Relaxed surfaces of SrNiGa3 (I4mm)

Miller indices refer to the conventional cell with roughly a = 4.3 Å, c = 10.5 Å. A slab's termination, or an adsorbate's site, needn't be the most stable one. Unless it was free, the lattice is the bulk crystal's, which may come from another functional.

A (314) slab (27 Ga, 9 Ni and 9 Sr atoms), relaxed in r2SCAN with the first 20 atoms held:
45
Lattice="5.9823 0 0 -2.8725 13.2804 0 0 0 26.9022" pbc="T T F"
Ga -0.704 4.367 11.235
Ni 1.658 1.013 11.315
Ga 1.498 5.953 11.408
Ga 3.053 12.593 11.408
Sr -1.564 7.371 11.971
Ga 3.724 0.529 12.44
Ni 3.213 10.455 12.521
Ga -0.056 2.115 12.613
Ga 1.498 8.755 12.613
Sr 2.863 3.532 13.177
Ga -0.704 9.971 13.645
Ni 1.658 6.616 13.726
Ga -0.056 4.916 13.818
Ga 1.498 11.556 13.818
Sr -1.564 12.974 14.382
Ni 0.103 2.778 14.931
Ga 3.724 6.132 14.85
Ga 4.371 1.078 15.023
Ga -0.056 7.718 15.023
Sr 2.863 9.136 15.587
Ga -1.462 10.556 7.979
Ni 0.103 12.27 8.05
Ga 2.352 11.999 8.718
Ga 3.336 6.684 9.028
Ga 1.353 0.247 9.117
Ni -1.225 8.538 9.118
Sr 4.311 1.785 9.429
Ga 0.949 8.038 9.877
Ga 3.017 9.753 10.186
Ga 1.427 3.125 10.264
Ni 3.159 4.734 10.284
Sr 0.032 11.141 10.792
Ga 2.259 2.298 16.095
Ga 4.354 3.947 16.194
Ga -0.058 10.482 16.186
Ni 1.72 12.212 16.212
Sr 1.33 5.286 16.809
Ga 2.787 0.045 17.367
Ga 4.357 6.698 17.432
Ni 0.144 8.321 17.386
Ga -2.144 11.729 17.366
Sr -0.284 1.449 17.856
Ga 2.233 7.87 18.406
Ga -1.653 9.389 18.528
Sr 1.239 10.824 19.058

A (107) slab (48 Ga, 16 Ni and 16 Sr atoms), relaxed in r2SCAN with the first 30 atoms held:
80
Lattice="8.6265 0 0 -2.1566 15.9495 0 0 0 27.0543" pbc="T T F"
Ni 2.157 8.99 11.515
Ni 6.47 8.99 11.515
Ga 0 4.556 11.875
Ga 4.313 4.556 11.875
Sr 0 11.483 12.145
Sr 4.313 11.483 12.145
Ga 2.157 13.847 12.395
Ga 6.47 13.847 12.395
Ga 2.157 2.514 12.571
Ga 6.47 2.514 12.571
Ni 2.157 4.907 12.906
Ni 6.47 4.907 12.906
Ga 0 0.473 13.267
Ga 4.313 0.473 13.267
Sr 0 7.4 13.536
Sr 4.313 7.4 13.536
Ga 2.157 9.764 13.787
Ga 6.47 9.764 13.787
Ga 0 14.381 13.963
Ga 4.313 14.381 13.963
Ni 2.157 0.825 14.298
Ni 6.47 0.825 14.298
Ga 2.157 12.34 14.659
Ga 6.47 12.34 14.659
Sr 0 3.318 14.928
Sr 4.313 3.318 14.928
Ga 2.157 5.682 15.179
Ga 6.47 5.682 15.179
Ga 0 10.299 15.355
Ga 4.313 10.299 15.355
Ga 2.162 0.761 7.946
Ga 6.473 0.775 7.936
Ga 2.154 14.795 8.605
Ga 6.481 14.793 8.6
Ni 4.318 1.127 8.745
Ni 0.002 1.122 8.752
Sr 6.474 3.762 9.249
Sr 2.159 3.755 9.253
Ga 0.005 12.87 9.259
Ga 4.315 12.866 9.259
Ga 0.013 6.223 9.709
Ga 4.311 6.218 9.705
Ga 2.15 10.678 9.938
Ga 6.475 10.678 9.932
Ni 6.472 12.989 10.048
Ni 2.162 12.992 10.054
Ga -0.002 8.694 10.517
Ga 4.312 8.686 10.516
Ga 0.006 2.028 10.94
Ga 4.317 2.027 10.934
Sr 0.004 15.607 10.926
Sr 4.315 15.608 10.917
Ga 2.164 6.591 11.188
Ga 6.471 6.595 11.2
Ni -0.01 12.679 15.705
Ni 4.35 12.716 15.652
Ga 6.522 8.356 16.128
Ga 2.135 8.387 16.277
Sr 6.468 15.145 16.383
Ga 4.383 6.23 16.535
Ga -0.047 6.395 16.539
Sr 2.146 15.108 16.457
Ga 2.157 1.592 16.618
Ga 6.466 1.567 16.636
Ni 4.339 8.567 17.199
Ga 2.178 4.213 17.253
Ga 3.056 11.896 17.344
Ni 0.021 8.79 17.35
Ga 0.592 11.352 17.61
Ga 6.473 3.994 17.711
Sr 6.176 11.106 17.804
Ga 0.032 2.314 18.076
Ga 4.283 2.283 18.085
Ni 4.293 4.636 18.332
Ni 0.04 4.701 18.257
Ga 3.45 6.813 18.864
Ga 0.889 6.886 18.879
Sr 6.483 6.947 19.148
Sr 2.29 9.593 19.459
Sr 2.117 4.163 20.278

A (111) slab (21 Ga, 7 Ni and 7 Sr atoms), relaxed in r2SCAN with the first 12 atoms held:
35
Lattice="6.0998 0 0 -3.0499 10.7353 0 0 0 25.3254" pbc="T T F"
Sr 0 4.058 11.022
Ga 3.05 5.017 11.306
Ga 1.525 1.237 11.777
Ga 4.575 1.237 11.777
Ni 0 7.649 12.086
Sr 3.05 8.992 12.484
Ga 0 9.951 12.768
Ga -1.525 6.171 13.239
Ga 1.525 6.171 13.239
Ni 0 1.848 13.549
Sr 3.05 3.191 13.946
Ga 0 4.15 14.231
Ni 0 3.702 8.128
Sr 3.05 4.992 8.069
Ga 0 6.047 8.416
Ga 1.563 2.124 8.937
Ga 4.537 2.124 8.937
Ni 3.05 8.53 9.439
Sr 0 9.763 9.421
Ga 0 0.122 9.7
Ga -1.513 7.004 10.33
Ga 1.513 7.004 10.33
Ni 3.05 2.752 10.683
Ga 1.496 0.426 14.765
Ga 4.604 0.426 14.765
Ni 3.05 6.714 15.03
Sr 0 8.166 15.483
Ga 3.05 8.872 15.869
Ga -1.46 5.342 16.137
Ga 1.46 5.342 16.137
Ni 3.05 1.152 16.57
Sr 0 2.633 17.111
Ga 3.05 3.492 17.061
Ga -1.67 10.481 17.367
Ga 1.67 10.481 17.367

A (102) slab (21 Ga, 7 Ni and 7 Sr atoms), relaxed in r2SCAN with the first 15 atoms held:
35
Lattice="4.3132 0 0 0 13.4299 0 0 0 27.5593" pbc="T T F"
Ga 2.157 10.032 11.595
Ni 0 0.092 11.706
Sr 0 7.881 12.605
Ga 0 4.587 12.659
Ga 0 11.302 12.659
Ga 0 1.932 13.248
Ni 2.157 5.422 13.358
Ga 2.157 3.201 14.312
Ga 2.157 9.916 14.312
Sr 2.157 13.21 14.258
Ga 2.157 7.262 14.901
Ni 0 10.751 15.011
Sr 0 5.11 15.911
Ga 0 1.816 15.964
Ga 0 8.531 15.964
Ga 2.157 3.369 7.954
Ni 0 2.835 8.546
Sr 0 10.644 9.326
Ga 0 7.412 9.432
Ga 0 0.727 9.483
Ga 0 4.83 9.675
Ni 2.156 8.211 10.091
Ga 2.157 5.964 10.933
Ga 2.157 12.709 10.94
Sr 2.157 2.601 11.024
Ga 0 12.651 16.594
Ni 2.157 2.701 16.755
Ga 2.156 7.08 17.377
Ga 2.157 0.43 17.517
Sr 2.157 10.5 17.619
Ga 2.157 4.595 18.317
Ni 0 7.932 18.44
Sr 0 2.344 19.08
Ga 0.001 5.764 19.277
Ga 2.157 8.026 19.715

A (102) slab (21 Ga, 7 Ni and 7 Sr atoms), relaxed in r2SCAN with the first 12 atoms held:
35
Lattice="4.3132 0 0 0 13.4299 0 0 0 26.9702" pbc="T T F"
Ga 2.157 10.032 11.595
Ni 0 0.092 11.706
Sr 0 7.881 12.605
Ga 0 4.587 12.659
Ga 0 11.302 12.659
Ga 0 1.932 13.248
Ni 2.157 5.422 13.358
Ga 2.157 3.201 14.312
Ga 2.157 9.916 14.312
Sr 2.157 13.21 14.258
Ga 2.157 7.262 14.901
Ni 0 10.751 15.011
Ga 2.157 3.487 7.896
Ga 2.157 13.303 8.447
Ni 0 2.895 8.487
Sr 0 10.721 9.227
Ga 0 0.744 9.387
Ga 0 7.433 9.432
Ga 0 4.823 9.735
Ni 2.157 8.201 10.109
Ga 2.157 5.957 10.945
Sr 2.157 2.572 10.999
Ga 2.157 12.661 11.099
Ga 0 1.808 15.891
Sr 0 5.095 15.854
Ga 0 8.525 15.871
Ga 0 12.607 16.595
Ni 2.157 2.615 16.716
Ga 2.157 0.334 17.526
Sr 2.157 10.353 17.615
Ga 2.157 7.047 17.862
Ni 0 7.869 18.096
Ga 2.157 4.429 18.305
Sr 0 2.209 19.045
Ga 0 5.711 19.076

A (323) slab (30 Ga, 10 Ni and 10 Sr atoms), relaxed in r2SCAN with the first 18 atoms held:
50
Lattice="8.5438 0 0 3.4324 9.9209 0 0 0 26.5922" pbc="T T F"
Ga 10.848 7.532 11.295
Ga 8.217 7.895 11.879
Ga 4.482 9.592 11.86
Sr 6.36 0.761 12.115
Ni 7.694 3.839 12.218
Ga 3.227 1.731 12.424
Ga 9.14 2.093 13.009
Ga 5.404 3.79 12.989
Sr 2.171 4.88 13.244
Ni 3.505 7.958 13.348
Ga 7.582 5.85 13.554
Ga 4.951 6.212 14.138
Ga 9.759 7.909 14.119
Sr 6.526 8.999 14.374
Ni 4.427 2.156 14.478
Ga 8.504 0.048 14.684
Ga 2.138 2.107 15.248
Ga 5.874 0.411 15.268
Ga 9.625 5.356 8.174
Ni 5.476 7.167 8.167
Ga 7.077 5.417 8.464
Ga 3.182 7.012 8.575
Sr 8.548 8.374 8.622
Ni 6.463 1.36 9.172
Ga 5.47 9.234 9.232
Ga 11.433 9.526 9.499
Ga 4.2 1.316 9.738
Sr 1.007 2.442 9.734
Ga 6.492 3.49 10.141
Ni 2.364 5.42 10.106
Ga 3.871 3.72 10.628
Ga 8.603 5.525 10.779
Sr 5.418 6.519 11.017
Ni 6.768 9.589 11.176
Sr 7.419 3.223 15.414
Ni 8.727 6.333 15.642
Ga 4.263 4.127 15.848
Ga 1.639 4.588 16.315
Ga 6.388 6.145 16.426
Sr 3.304 7.313 16.745
Ni 1.253 0.394 16.774
Ga 8.753 8.362 16.943
Ga 7.507 0.48 17.456
Ga 6.173 8.551 17.459
Sr 4.25 1.412 17.876
Ga 1.107 2.503 17.936
Ni 5.506 4.418 17.871
Ga 7.082 2.809 18.534
Ga 3.204 4.448 18.461
Sr 8.462 5.679 18.797

A (314) slab (27 Ga, 9 Ni and 9 Sr atoms), relaxed in r2SCAN with the first 20 atoms held:
45
Lattice="5.9823 0 0 -2.8725 13.2804 0 0 0 26.8877" pbc="T T F"
Sr 4.418 1.767 11.315
Ga 0.851 8.206 11.784
Ni 3.213 4.851 11.865
Ga 1.498 3.151 11.957
Ga 3.053 9.791 11.957
Sr -0.009 11.209 12.521
Ga -0.704 4.367 12.989
Ni 1.658 1.013 13.07
Ga 1.498 5.953 13.162
Ga 3.053 12.593 13.162
Sr -1.564 7.371 13.726
Ga 3.724 0.529 14.194
Ni 3.213 10.455 14.275
Ga -0.056 2.115 14.367
Ga 1.498 8.755 14.367
Sr 2.863 3.532 14.931
Ga -0.704 9.971 15.399
Ni 1.658 6.616 15.48
Ga -0.056 4.916 15.572
Ga 1.498 11.556 15.572
Sr 3.038 13.261 7.775
Ga 2.923 1.2 8.446
Ni 4.571 2.842 8.587
Sr 1.538 9.408 8.967
Ga 0.852 2.658 9.191
Ga -1.401 10.75 9.518
Ni 0.32 12.385 9.469
Ga 2.928 4.149 9.632
Sr -0.102 5.598 10.073
Ga 2.407 11.998 10.567
Ga 3.033 6.968 10.728
Ni -1.235 8.661 10.662
Ga 1.497 0.341 10.754
Sr -1.574 13.022 16.013
Ni 0.17 2.785 16.66
Ga 3.692 6.121 16.673
Ga -0.092 7.644 16.724
Ga 4.495 1.146 17.064
Sr 2.849 9.163 17.477
Ga 4.414 3.841 17.816
Ni 1.603 12.205 17.867
Ga 2.062 2.443 17.976
Ga -0.155 10.652 17.968
Ga -2.377 12.141 18.948
Ga 2.817 0.101 18.995
